Relaxed structures from a DFT study of interstitial W in Al5W (P6322)

They can include metastable forms and reference structures, such as a clean host or a free molecule. Learned potentials proposed many of the starting structures, and made any amorphous part.

A periodic cell (Al180W37), relaxed in r2SCAN:
217
Lattice="7.3038 -12.6506 0 -7.3038 -12.6506 0 0 0 -17.6674" pbc="T T T"
Al 0.82 -23.867 -17.665
Al -1.612 -14.069 -17.662
Al -4.08 -12.64 -17.66
Al -1.613 -11.217 -17.655
Al 0.819 -9.85 -17.662
Al -4.049 -9.845 -17.658
Al -1.642 -8.419 -17.652
Al 0.825 -7.006 -17.664
W -0.001 -22.481 -15.466
Al 2.436 -21.074 -15.457
Al 0 -19.669 -15.469
W -2.434 -18.27 -15.458
W 2.433 -18.265 -15.464
Al -4.863 -16.867 -15.466
Al -0.001 -16.858 -15.468
Al -2.435 -15.452 -15.455
Al 2.442 -15.463 -15.49
W -4.864 -14.052 -15.463
W 0 -14.054 -15.467
W 4.881 -14.049 -15.477
Al -7.297 -12.641 -15.47
Al 2.444 -12.638 -15.484
Al -4.864 -11.236 -15.455
Al -0.003 -11.244 -15.457
Al 4.874 -11.242 -15.469
W -2.436 -9.834 -15.452
W 2.433 -9.836 -15.463
Al -0.003 -8.435 -15.455
Al 4.867 -8.433 -15.47
Al -2.441 -7.025 -15.453
Al 2.433 -7.031 -15.466
W 0.004 -5.625 -15.463
Al -2.424 -4.22 -15.48
Al 0.013 -2.806 -15.474
Al -2.44 -12.646 -15.449
Al -0.813 -23.875 -13.261
Al 1.604 -22.489 -13.268
Al -0.806 -21.08 -13.273
Al 1.615 -19.653 -13.257
Al -0.828 -18.295 -13.255
Al 4.038 -18.274 -13.254
Al -3.221 -16.86 -13.255
Al 1.649 -16.861 -13.279
Al -5.667 -15.435 -13.257
Al 4.094 -15.434 -13.31
Al 1.645 -14.068 -13.32
Al 4.092 -12.664 -13.265
Al -5.654 -12.647 -13.261
Al -0.812 -12.647 -13.251
Al 1.606 -11.237 -13.263
Al 4.041 -9.87 -13.264
Al 1.637 -8.445 -13.255
Al 4.037 -7.026 -13.269
Al 1.615 -5.66 -13.268
Al -0.751 -4.215 -13.279
Al -0.791 -1.419 -13.275
Al -0.825 -15.442 -13.244
Al -3.25 -14.053 -13.226
Al -3.25 -11.233 -13.232
Al -0.83 -9.867 -13.243
Al -3.233 -8.438 -13.238
Al -0.838 -7.015 -13.25
Al -0.022 -22.469 -11.068
Al 2.413 -21.066 -11.058
W -0.026 -19.706 -11.065
Al -2.47 -18.32 -11.073
W 2.543 -15.442 -11.149
Al 4.909 -14.058 -11.058
Al 0.125 -14.031 -11.147
Al -7.301 -12.649 -11.065
Al 2.488 -12.643 -11.072
W -4.915 -11.199 -11.086
Al 4.845 -8.459 -11.066
W 2.419 -7.055 -11.05
Al 0.01 -5.643 -11.054
Al 2.424 -4.254 -11.083
Al -2.352 -4.193 -11.12
W 0.035 -2.81 -11.054
Al 2.409 -18.233 -11.022
Al -0.032 -16.881 -11.031
W -2.473 -15.461 -10.997
Al -4.867 -14.043 -11.041
W 0 -11.272 -11.03
W 4.878 -11.242 -11.05
Al -2.449 -9.856 -11.032
Al 2.423 -9.86 -11.046
Al -0.011 -8.453 -11.045
W -2.461 -7 -11.025
Al -2.423 -12.68 -10.92
Al -0.757 -14.959 -9.04
Al 0.675 -23.805 -8.866
Al 0.832 -18.453 -8.858
Al -1.734 -17.171 -8.854
W 1.365 -15.97 -8.935
Al -4.188 -15.581 -8.881
Al -4.435 -12.445 -8.886
Al 0.781 -21.113 -8.848
Al -1.638 -19.776 -8.826
Al 3.551 -17.044 -8.838
Al 3.278 -14.122 -8.825
Al 0.797 -12.786 -8.845
Al 5.634 -12.653 -8.833
Al 3.223 -11.272 -8.834
Al -1.623 -11.236 -8.774
Al 0.814 -9.903 -8.827
Al 5.628 -9.865 -8.828
Al -4.061 -9.82 -8.839
Al -1.637 -8.455 -8.831
Al 3.203 -8.475 -8.835
Al -4.022 -7.088 -8.809
Al 0.829 -7.066 -8.824
Al -1.518 -5.698 -8.827
Al 3.197 -5.717 -8.828
Al 0.773 -4.257 -8.838
Al -1.574 -2.798 -8.837
Al 0.767 -1.44 -8.831
Al -2.528 -13.73 -8.324
Al 0.013 -16.824 -6.737
Al 2.484 -15.439 -6.655
W -4.798 -14.043 -6.692
W -0.023 -22.469 -6.622
Al 2.415 -21.054 -6.597
Al -0.025 -19.672 -6.619
W -2.464 -18.314 -6.606
W 2.436 -18.254 -6.647
Al -2.432 -15.59 -6.587
W -0.093 -14.003 -6.603
W 4.903 -14.041 -6.611
Al 2.42 -12.652 -6.626
Al -7.293 -12.631 -6.63
Al 4.857 -11.251 -6.619
Al -4.899 -11.175 -6.613
Al 0.021 -11.243 -6.617
W -2.45 -9.774 -6.595
W 2.425 -9.845 -6.617
Al 4.844 -8.451 -6.596
Al -0.006 -8.439 -6.61
Al 2.427 -7.055 -6.608
Al -2.429 -7.004 -6.614
W 0.016 -5.629 -6.609
Al -2.375 -4.209 -6.576
Al 2.426 -4.249 -6.603
Al 0.028 -2.807 -6.619
Al -2.43 -12.423 -6.295
Al -0.825 -23.87 -4.418
Al 1.579 -22.475 -4.397
Al -0.807 -21.067 -4.412
Al 1.606 -19.636 -4.416
Al -0.814 -18.27 -4.433
Al 4.035 -18.268 -4.411
Al -3.23 -16.892 -4.382
Al 1.631 -16.843 -4.439
Al -5.672 -15.428 -4.421
Al -0.819 -15.45 -4.425
Al 4.053 -15.435 -4.418
Al -3.243 -14.096 -4.405
Al 1.616 -14.078 -4.43
Al -5.638 -12.643 -4.428
Al 4.079 -12.648 -4.414
Al 1.619 -11.222 -4.405
Al -0.824 -9.85 -4.402
Al 4.041 -9.859 -4.404
Al -3.23 -8.384 -4.402
Al 1.637 -8.435 -4.403
Al -0.823 -7.007 -4.408
Al 4.045 -7.017 -4.397
Al 1.616 -5.644 -4.403
Al -0.768 -4.208 -4.402
Al -0.809 -1.416 -4.417
Al -0.742 -12.658 -4.338
Al -3.302 -11.114 -4.317
Al 0.004 -25.29 -2.211
Al -0.011 -22.481 -2.204
Al 2.429 -21.067 -2.198
W -0.004 -19.672 -2.211
Al -2.426 -18.27 -2.201
Al 2.429 -18.258 -2.213
Al -4.871 -16.857 -2.195
Al 0 -16.864 -2.224
W -2.433 -15.452 -2.203
W 2.44 -15.454 -2.218
Al 0.008 -14.066 -2.194
Al -4.868 -14.045 -2.212
Al 4.875 -14.049 -2.21
Al 2.434 -12.65 -2.209
Al -2.44 -12.637 -2.179
W -4.882 -11.229 -2.193
W -0.002 -11.231 -2.197
W 4.869 -11.241 -2.21
Al -2.427 -9.805 -2.176
Al 2.431 -9.833 -2.201
Al 0.001 -8.421 -2.2
Al 4.866 -8.43 -2.2
W -2.434 -7.01 -2.203
W 2.433 -7.021 -2.204
Al 0.002 -5.616 -2.201
Al -2.429 -4.207 -2.204
W 0.006 -2.805 -2.212
Al 0.789 -21.076 -0.001
Al -1.612 -19.656 -0.001
Al 3.253 -19.65 0
Al -4.043 -18.286 -0.001
Al 0.819 -18.281 -0.006
Al -1.641 -16.861 0.001
Al 3.226 -16.864 -0.013
Al -4.044 -15.435 0
Al 0.825 -15.442 -0.006
Al -6.478 -14.065 -0.005
Al 3.263 -14.072 -0.015
Al 0.789 -12.644 -0.001
Al 5.665 -12.645 -0.008
Al 3.257 -11.22 -0.006
Al 5.689 -9.853 -0.002
Al 3.224 -8.428 -0.001
Al -1.61 -5.637 0
Al 0.794 -4.213 -0.002
Al -1.605 -2.786 -0.007

A periodic cell (Al180W37), relaxed in r2SCAN:
217
Lattice="7.3038 -12.6506 0 -7.3038 -12.6506 0 0 0 -17.6674" pbc="T T T"
Al 3.344 -16.846 -17.656
Al -4.025 -15.41 -17.663
Al 0.837 -12.615 -17.662
Al -6.447 -11.268 -17.666
Al -1.602 -8.398 -17.665
Al -1.576 -2.834 -17.665
Al 3.243 -8.454 -17.626
Al -1.443 -16.069 -17.463
Al -1.402 -20.543 -17.307
W -0.042 -22.415 -15.538
W -2.408 -18.289 -15.503
Al -4.86 -16.877 -15.473
Al 2.46 -15.479 -15.455
W -0.048 -14.107 -15.538
W 4.862 -14.081 -15.46
W -4.887 -14.033 -15.458
Al 7.285 -12.643 -15.465
Al -0.014 -11.251 -15.464
Al -4.88 -11.219 -15.459
Al -2.404 -7.021 -15.45
Al 2.434 -7.016 -15.463
W 0.015 -5.627 -15.453
Al 0.013 -2.812 -15.456
Al 0.092 -19.619 -15.434
W 2.485 -18.268 -15.441
Al 0.043 -16.891 -15.388
Al -2.536 -15.381 -15.352
Al 2.414 -12.681 -15.448
Al -2.466 -12.599 -15.44
Al 4.825 -11.303 -15.447
W 2.403 -9.871 -15.437
W -2.427 -9.819 -15.444
Al -4.828 -8.42 -15.442
Al 0.013 -8.436 -15.448
Al -2.396 -4.228 -15.43
Al 4.731 -8.526 -15.227
Al -0.833 -23.855 -13.269
Al 1.595 -22.497 -13.262
Al -5.69 -15.439 -13.252
Al 1.592 -14.092 -13.261
Al 6.478 -14.073 -13.254
Al -0.802 -12.665 -13.262
Al -5.675 -12.636 -13.254
Al -0.776 -21.07 -13.241
Al 1.634 -19.653 -13.223
Al -3.264 -19.622 -13.216
Al -0.835 -18.296 -13.24
Al -3.225 -16.869 -13.241
Al 1.666 -16.876 -13.228
Al 4.052 -15.454 -13.242
Al -0.838 -15.438 -13.244
Al -3.291 -14.034 -13.208
Al 4.068 -12.684 -13.239
Al -3.266 -11.205 -13.24
Al 1.586 -11.246 -13.244
Al -0.817 -9.861 -13.248
Al 3.991 -9.919 -13.185
Al -3.217 -8.426 -13.24
Al 1.642 -8.432 -13.245
Al -0.809 -7.015 -13.242
Al -3.237 -5.64 -13.235
Al 1.611 -5.635 -13.246
Al -0.778 -4.219 -13.24
Al -0.005 -22.488 -11.049
Al 2.431 -21.088 -11.032
W -0.005 -19.672 -11.038
Al -2.434 -18.264 -11.034
Al 2.435 -18.271 -11.029
Al -0.002 -16.866 -11.03
W -2.439 -15.458 -11.037
W 2.429 -15.463 -11.043
Al -4.885 -14.051 -11.036
Al -0.007 -14.057 -11.05
Al 4.868 -14.06 -11.039
Al 2.425 -12.659 -11.036
Al -2.435 -12.64 -11.026
Al 7.294 -12.645 -11.043
W 4.863 -11.252 -11.042
W -4.875 -11.24 -11.047
W -0.009 -11.249 -11.043
Al -2.437 -9.836 -11.039
Al 2.412 -9.844 -11.026
Al -0.005 -8.435 -11.039
Al 4.862 -8.434 -11.02
W -2.438 -7.028 -11.042
W 2.433 -7.031 -11.04
Al 0.001 -5.623 -11.039
Al -2.433 -4.217 -11.033
Al 2.432 -4.211 -11.037
W -0.003 -2.807 -11.046
Al 0.815 -23.872 -8.838
Al 0.781 -21.082 -8.833
Al -1.614 -19.659 -8.828
Al 3.253 -19.658 -8.829
Al 0.82 -18.295 -8.828
Al -1.653 -16.864 -8.833
Al 3.221 -16.866 -8.83
Al -4.049 -15.436 -8.836
Al 0.819 -15.439 -8.837
Al -1.614 -14.07 -8.837
Al 3.253 -14.08 -8.834
Al 0.785 -12.652 -8.834
Al 5.652 -12.653 -8.834
Al -4.087 -12.646 -8.836
Al -1.614 -11.22 -8.833
Al 3.252 -11.227 -8.835
Al -4.049 -9.856 -8.837
Al 0.813 -9.859 -8.829
Al 5.687 -9.862 -8.833
Al -1.647 -8.428 -8.835
Al 3.219 -8.434 -8.83
Al 0.82 -7.013 -8.837
Al -1.613 -5.641 -8.837
Al 3.253 -5.641 -8.834
Al 0.784 -4.216 -8.841
Al -1.614 -2.792 -8.834
Al 0.818 -1.421 -8.834
W -0.006 -22.48 -6.625
Al 2.429 -21.079 -6.635
Al -0.013 -19.671 -6.612
W -2.432 -18.267 -6.625
W 2.423 -18.27 -6.612
Al -0.006 -16.868 -6.643
Al -2.422 -15.452 -6.635
Al 2.422 -15.475 -6.627
W -4.864 -14.053 -6.629
W -0.005 -14.063 -6.623
W 4.861 -14.063 -6.63
Al -2.435 -12.64 -6.636
Al 2.429 -12.649 -6.635
Al 7.298 -12.648 -6.629
Al -4.879 -11.238 -6.635
Al -0.001 -11.245 -6.624
Al 4.863 -11.243 -6.629
W -2.435 -9.83 -6.636
W 2.43 -9.84 -6.63
Al -0.001 -8.432 -6.63
Al 4.869 -8.438 -6.625
Al -2.433 -7.022 -6.631
Al 2.431 -7.028 -6.629
W 0 -5.625 -6.635
Al -2.434 -4.22 -6.632
Al 2.421 -4.216 -6.648
Al -0.002 -2.809 -6.631
Al -3.263 -16.813 -4.482
Al 1.592 -22.503 -4.424
Al -0.809 -21.083 -4.39
Al 1.598 -19.675 -4.424
Al -0.822 -18.283 -4.373
Al 1.622 -16.873 -4.376
Al 4.048 -15.46 -4.435
Al -5.696 -15.427 -4.428
Al -0.817 -15.441 -4.39
Al -3.257 -14.053 -4.435
Al 1.63 -14.068 -4.446
Al 6.48 -14.073 -4.431
Al -0.783 -12.653 -4.43
Al 4.078 -12.665 -4.439
Al -5.664 -12.639 -4.433
Al -3.275 -11.194 -4.449
Al 1.618 -11.225 -4.42
Al 6.478 -11.226 -4.43
Al -0.814 -9.863 -4.425
Al 4.046 -9.857 -4.413
Al -3.211 -8.42 -4.443
Al 1.648 -8.437 -4.422
Al -0.813 -7.005 -4.426
Al 4.04 -7.035 -4.444
Al -3.255 -5.637 -4.431
Al 1.621 -5.636 -4.429
Al -0.777 -4.217 -4.431
Al -2.589 -18.237 -2.366
Al -2.48 -12.577 -2.298
Al -4.828 -8.429 -2.263
Al -0.019 -22.502 -2.204
Al 2.478 -18.271 -2.23
W 2.475 -15.452 -2.234
W -2.464 -15.389 -2.218
Al 4.873 -14.083 -2.235
Al -4.879 -14.031 -2.215
Al 0.019 -14.045 -2.221
Al 2.443 -12.66 -2.237
W -0.007 -11.263 -2.199
W 4.857 -11.302 -2.247
W -4.884 -11.225 -2.218
Al -2.424 -9.811 -2.227
Al 2.44 -9.848 -2.21
Al 0.012 -8.433 -2.221
W -2.414 -7.023 -2.223
W 2.43 -7.039 -2.217
Al 0.018 -5.625 -2.216
Al -2.397 -4.222 -2.237
Al 2.406 -4.177 -2.213
W 0.005 -2.807 -2.212
Al 0.002 -0.002 -2.233
W -0.006 -19.724 -2.144
Al 4.861 -8.447 -2.138
W -0.067 -16.851 -2.036
Al -1.349 -18.333 -0.26
Al 1.008 -21.16 -0.058
Al -1.624 -13.675 -0.083
Al -4.003 -18.291 -0.029
Al 1.121 -18.298 -0.014
Al 0.995 -15.387 -0.029
Al -6.47 -14.089 -0.003
Al 3.302 -14.071 -0.027
Al 5.675 -12.794 -0.029
Al -4.095 -12.626 -0.015
Al 3.227 -11.261 -0.006
Al -1.603 -11.098 -0.001
Al 5.67 -10.237 -0.028
Al -3.995 -9.858 -0.004
Al 0.842 -9.84 -0.003
Al -3.951 -7.024 -0.001
Al 0.856 -7.004 0
Al -1.566 -5.641 -0.004
Al 0.821 -4.223 0.001

A periodic cell (Al180W37), relaxed in r2SCAN:
217
Lattice="7.3038 -12.6506 0 -7.3038 -12.6506 0 0 0 -17.6674" pbc="T T T"
Al 0.834 -18.328 -17.651
Al 3.231 -16.871 -17.654
Al -4.064 -15.419 -17.654
Al -1.632 -14.079 -17.652
Al -1.577 -11.279 -17.654
Al 3.209 -11.316 -17.663
Al -3.865 -9.946 -17.663
Al 0.754 -9.927 -17.657
Al -1.639 -5.642 -17.664
Al -6.484 -11.348 -17.645
Al 2.704 -5.404 -17.451
Al -0.809 -20.406 -17.31
W -0.011 -22.416 -15.549
W -2.461 -18.28 -15.514
W 2.477 -18.254 -15.45
Al -2.433 -15.474 -15.466
Al 2.422 -15.474 -15.455
W -0.009 -14.072 -15.462
W 4.849 -14.062 -15.455
W -4.876 -14.026 -15.452
Al -4.861 -11.221 -15.461
Al -4.824 -8.424 -15.479
Al -2.41 -7.027 -15.457
W 0.046 -5.62 -15.49
Al -0.02 -16.852 -15.427
Al -2.439 -12.652 -15.439
Al 2.412 -12.676 -15.433
Al 7.285 -12.637 -15.436
Al 0.003 -11.269 -15.443
Al 4.84 -11.278 -15.444
W 2.415 -9.869 -15.438
W -2.401 -9.846 -15.438
Al 0.004 -8.455 -15.435
Al 4.796 -8.453 -15.445
Al 2.425 -7.074 -15.441
Al -2.417 -4.213 -15.448
Al -0.025 -2.77 -15.444
Al 0.149 -19.564 -15.274
Al -4.898 -16.753 -15.307
Al -0.819 -23.843 -13.263
Al 1.609 -22.485 -13.267
Al -0.786 -21.068 -13.252
Al -3.255 -19.649 -13.252
Al -0.807 -7.005 -13.252
Al -0.773 -4.215 -13.251
Al 1.683 -19.652 -13.186
Al -0.846 -18.274 -13.212
Al -3.208 -16.873 -13.236
Al 1.651 -16.872 -13.238
Al -5.708 -15.386 -13.207
Al -0.824 -15.431 -13.238
Al 4.046 -15.444 -13.246
Al -3.259 -14.071 -13.246
Al 1.608 -14.083 -13.24
Al 6.461 -14.056 -13.235
Al -0.796 -12.654 -13.241
Al 4.072 -12.653 -13.238
Al -5.656 -12.623 -13.247
Al -3.257 -11.218 -13.245
Al 1.612 -11.236 -13.232
Al -0.811 -9.862 -13.237
Al 4.039 -9.863 -13.236
Al -3.208 -8.432 -13.246
Al 1.646 -8.442 -13.229
Al -3.232 -5.631 -13.245
Al 1.616 -5.649 -13.238
Al 0.005 -22.477 -11.052
Al 0 -25.285 -11.037
Al -2.432 -21.077 -11.035
W 0.007 -19.668 -11.029
Al -2.437 -18.273 -11.036
Al 2.449 -18.256 -11.027
Al -4.867 -16.857 -11.029
Al 0.007 -16.861 -11.029
W -2.434 -15.457 -11.042
W 2.437 -15.459 -11.04
Al 0.001 -14.051 -11.038
Al 4.868 -14.052 -11.036
Al -4.864 -14.036 -11.031
Al -2.434 -12.642 -11.038
Al 2.435 -12.649 -11.033
W -4.866 -11.234 -11.041
W 0.003 -11.242 -11.039
W 4.873 -11.239 -11.044
Al -2.429 -9.834 -11.039
Al 2.439 -9.835 -11.034
Al -4.858 -8.44 -11.023
Al 0.002 -8.427 -11.033
W -2.429 -7.023 -11.044
W 2.441 -7.022 -11.036
Al 0.004 -5.619 -11.044
Al -2.426 -4.208 -11.037
W 0 -2.8 -11.039
Al 0.824 -23.865 -8.834
Al -1.609 -22.503 -8.837
Al 0.791 -21.081 -8.835
Al -1.608 -19.653 -8.832
Al -4.047 -18.287 -8.83
Al 0.834 -18.293 -8.835
Al -1.652 -16.861 -8.842
Al 3.231 -16.858 -8.827
Al -4.044 -15.431 -8.834
Al 0.829 -15.428 -8.838
Al 5.694 -15.435 -8.831
Al -6.476 -14.067 -8.832
Al -1.609 -14.064 -8.837
Al 3.26 -14.072 -8.833
Al -4.078 -12.641 -8.827
Al 0.792 -12.645 -8.833
Al 5.658 -12.646 -8.834
Al -1.608 -11.22 -8.835
Al 3.259 -11.217 -8.836
Al -4.037 -9.857 -8.832
Al 0.824 -9.853 -8.832
Al -1.638 -8.426 -8.835
Al 3.227 -8.427 -8.829
Al -4.039 -7.003 -8.832
Al 0.829 -7.005 -8.833
Al -1.607 -5.635 -8.838
Al 0.785 -4.211 -8.84
Al 0.001 -16.859 -6.677
W -0.001 -22.473 -6.626
Al -2.435 -21.077 -6.631
Al -0.002 -19.671 -6.627
W -2.43 -18.258 -6.631
W 2.434 -18.273 -6.619
Al 2.431 -15.466 -6.625
Al -2.419 -15.444 -6.637
W -4.86 -14.054 -6.619
W 0.003 -14.054 -6.621
W 4.862 -14.057 -6.624
Al -7.3 -12.645 -6.633
Al -2.43 -12.638 -6.627
Al 2.436 -12.644 -6.64
Al -4.867 -11.239 -6.624
Al 0.001 -11.244 -6.629
Al 4.867 -11.238 -6.634
W -2.423 -9.832 -6.634
W 2.431 -9.832 -6.629
Al -4.858 -8.431 -6.644
Al 0.013 -8.427 -6.633
Al -2.42 -7.015 -6.633
Al 2.441 -7.019 -6.613
W 0.008 -5.619 -6.631
Al -2.429 -4.215 -6.628
Al 2.417 -4.212 -6.65
Al 0 -2.806 -6.629
Al -3.277 -16.798 -4.491
Al -3.169 -8.425 -4.462
Al 1.604 -22.512 -4.431
Al -0.784 -21.072 -4.412
Al 1.608 -19.673 -4.445
Al -3.246 -19.649 -4.42
Al -0.799 -18.298 -4.429
Al 1.651 -16.872 -4.413
Al 4.044 -15.453 -4.421
Al -0.827 -15.444 -4.41
Al 1.622 -14.069 -4.441
Al 6.472 -14.067 -4.433
Al -3.258 -14.048 -4.417
Al -0.794 -12.658 -4.424
Al 4.07 -12.654 -4.434
Al -5.665 -12.634 -4.418
Al -3.263 -11.212 -4.418
Al 1.612 -11.231 -4.436
Al 6.469 -11.231 -4.441
Al -0.8 -9.87 -4.435
Al 4.043 -9.866 -4.432
Al 1.671 -8.414 -4.407
Al -0.803 -6.993 -4.423
Al -3.252 -5.64 -4.426
Al 1.626 -5.631 -4.405
Al -0.785 -4.215 -4.425
Al 1.6 -2.774 -4.422
Al -2.442 -18.109 -2.388
Al -4.753 -8.416 -2.354
Al -0.033 -22.529 -2.239
W 0.026 -19.734 -2.161
Al 2.45 -18.29 -2.208
W 0.022 -16.884 -2.222
W 2.444 -15.467 -2.209
W -2.47 -15.406 -2.218
Al -0.014 -14.058 -2.212
Al 4.85 -14.059 -2.226
Al -4.887 -14.03 -2.212
Al 2.423 -12.672 -2.232
Al 7.281 -12.657 -2.232
Al -2.446 -12.632 -2.216
W -0.001 -11.267 -2.218
W 4.853 -11.272 -2.223
W -4.89 -11.209 -2.177
Al 2.412 -9.886 -2.23
Al -2.39 -9.843 -2.225
Al 4.885 -8.504 -2.226
Al 0.016 -8.447 -2.236
W -2.406 -7.021 -2.219
Al 0.012 -5.604 -2.208
Al -2.427 -4.222 -2.225
Al 2.404 -4.17 -2.191
W -0.026 -2.781 -2.228
W 2.5 -6.999 -2.119
Al -2.735 -19.376 -0.323
Al 1.234 -21.438 -0.218
Al -1.681 -16.903 -0.056
Al 0.799 -15.468 -0.011
Al 5.617 -15.424 -0.014
Al 3.219 -14.096 -0.001
Al -4.07 -12.673 -0.001
Al 0.782 -12.692 0.001
Al 5.638 -12.721 -0.008
Al 5.618 -10.082 -0.004
Al 3.036 -8.646 -0.003
Al -1.639 -8.443 0.001
Al 0.711 -7.07 -0.024
Al -4.022 -7.012 -0.015
Al 0.602 -4.094 -0.004
Al 0.805 -1.415 0
